Relaxed crystal structures

Zr2V2C3 (R-3m), relaxed in r2SCAN:
{"group": "R-3m", "cell": {"a": 3.158, "c": 29.807}, "sites": [["Zr", "6c", 0, 0, 0.2878], ["V", "6c", 0, 0, 0.1292], ["C", "3a", 0, 0, 0], ["C", "6c", 0, 0, 0.43]]}

Zr2Mo2C3 (R-3m), relaxed in r2SCAN:
{"group": "R-3m", "cell": {"a": 3.19, "c": 30.366}, "sites": [["Zr", "6c", 0, 0, 0.2883], ["Mo", "6c", 0, 0, 0.1289], ["C", "3a", 0, 0, 0], ["C", "6c", 0, 0, 0.4268]]}
